Relaxed point defects in Sc2Al17Ca47 (P1)

Each is one defect in a periodic cell, named by the atoms that it adds and removes. Nearby atoms may have rearranged, and its site needn't be the most stable one. Unless it was free, the lattice is the bulk crystal's, which may come from another functional.

One interstitial N atom (Al34Ca94NSc4, net moment 3.6 μB), relaxed in r2SCAN with the lattice free:
133
Lattice="9.4942 0.0203 -0.0981 -0.1719 -16.526 -0.0047 -4.9154 -7.6243 -26.9996" pbc="T T T"
Al -4.775 -18.638 -26.897
Al 0.019 -10.358 -26.929
Ca -3.313 -15.994 -25.776
Ca 1.676 -13.176 -25.825
Ca 1.485 -7.75 -25.777
Ca -3.144 -21.408 -25.708
Ca 2.749 -20.78 -25.354
Ca -1.858 -12.552 -25.319
Ca 2.599 -16.916 -25.217
Ca 4.104 -10.493 -25.242
Ca -0.889 -18.795 -25.141
Ca -2.078 -8.596 -25.137
Sc -4.134 -18.803 -23.778
N -2.443 -20.079 -23.684
Ca 4.571 -13.566 -23.67
Sc 0.465 -10.435 -23.701
Ca -0.357 -21.71 -23.608
Ca 4.516 -7.413 -23.645
Ca -0.245 -15.76 -23.54
Al 1.514 -18.799 -22.828
Al -3.064 -10.555 -22.777
Al -3.263 -16.189 -22.66
Al 1.501 -7.861 -22.638
Sc -3.305 -21.385 -22.453
Sc 1.467 -13.103 -22.447
Ca -1.476 -18.695 -21.705
Ca 3.441 -10.239 -21.651
Ca 2.546 -21.481 -21.601
Ca 3.28 -16.434 -21.629
Ca -2.072 -13.265 -21.541
Ca -1.422 -8.129 -21.537
Ca 0.374 -11.193 -19.962
Ca 4.97 -19.474 -19.926
Ca 0.547 -14.897 -19.778
Ca 5.292 -6.691 -19.758
Ca 4.04 -13.326 -19.558
Ca -0.812 -21.598 -19.449
Ca 1.358 -18.617 -19.393
Ca -3.048 -16.197 -19.414
Ca 1.717 -7.877 -19.403
Ca -3.219 -10.401 -19.316
Al 2.834 -21.53 -18.055
Al 3.036 -16.172 -18.09
Al 3.004 -10.535 -18.052
Al -1.865 -18.831 -17.957
Al -1.791 -13.285 -18.032
Al -1.643 -7.902 -18.008
Ca 4.372 -18.754 -16.699
Ca -0.308 -16.228 -16.701
Ca -0.267 -10.503 -16.683
Ca 4.505 -7.971 -16.703
Ca 2.118 -13.381 -16.511
Ca -2.575 -5.132 -16.414
Ca 5.586 -15.196 -16.307
Ca 5.557 -11.505 -16.25
Ca 0.721 -19.765 -16.193
Ca 0.905 -6.925 -16.206
Ca -2.153 -18.623 -14.485
Ca 2.747 -16.427 -14.514
Ca -1.403 -13.304 -14.511
Ca 2.682 -10.355 -14.528
Ca -1.925 -8.194 -14.461
Ca 3.417 -5.031 -14.535
Al 4.473 -13.336 -13.812
Al -0.194 -5.074 -13.734
Al 4.531 -7.862 -13.555
Al -0.297 -16.135 -13.527
Al 4.414 -18.839 -13.324
Al -0.245 -10.59 -13.281
Ca 6.145 -15.758 -12.617
Ca 1.608 -13.701 -12.563
Ca 5.771 -10.64 -12.577
Ca 1.481 -7.508 -12.55
Ca 6.438 -5.438 -12.592
Ca 0.939 -18.907 -12.525
Ca 6.585 -18.869 -10.903
Ca 3.625 -4.205 -10.851
Ca -1.209 -12.483 -10.814
Ca 1.913 -10.615 -10.846
Ca 3.252 -16.778 -10.588
Ca -1.414 -8.522 -10.536
Ca -0.387 -16.147 -10.359
Ca 4.619 -13.294 -10.413
Ca 4.443 -7.879 -10.392
Ca -0.041 -5.039 -10.352
Al 6.164 -16.181 -9.075
Al 6.189 -10.763 -9.089
Al 6.267 -5.209 -9.072
Al 1.35 -19.03 -9.039
Al 1.431 -13.481 -9.032
Al 1.497 -7.927 -9.025
Ca 8.075 -2.518 -7.754
Ca 7.711 -13.641 -7.749
Ca 3.255 -10.798 -7.709
Ca 3.056 -5.39 -7.697
Ca 4.261 -18.428 -7.517
Ca -0.391 -10.178 -7.47
Ca 5.808 -8.078 -7.259
Ca 0.949 -16.35 -7.212
Ca 4.085 -14.461 -7.234
Ca -0.563 -6.193 -7.169
Ca 6.575 -16.31 -5.564
Ca 6.074 -4.987 -5.578
Ca 1.245 -13.265 -5.531
Ca 6.209 -11.183 -5.512
Ca 1.919 -8.067 -5.53
Ca 1.535 -2.925 -5.467
Al 3.091 -16.345 -4.78
Al 7.943 -8.077 -4.827
Al 3.112 -10.859 -4.562
Al 7.94 -2.58 -4.604
Al 7.838 -13.6 -4.36
Al 3.161 -5.344 -4.334
Ca 4.355 -13.639 -3.554
Ca 0.04 -10.532 -3.553
Ca 5.033 -8.462 -3.561
Ca 4.864 -2.246 -3.601
Ca 0.186 -16.733 -3.506
Ca -0.324 -5.376 -3.495
Ca 6.861 -15.45 -1.893
Ca 2.188 -7.212 -1.89
Ca 5.274 -5.354 -1.905
Ca 0.493 -13.637 -1.84
Ca 6.666 -11.527 -1.496
Ca 3.194 -16.308 -1.371
Ca 3.039 -10.9 -1.406
Ca 8.018 -8.028 -1.431
Ca 1.995 -3.27 -1.444
Ca 7.837 -2.626 -1.442
Al 4.739 -13.775 -0.077
Al 4.854 -8.283 -0.113
Al 0.103 -5.53 -0.026
Al 0.182 -0.036 -0.041
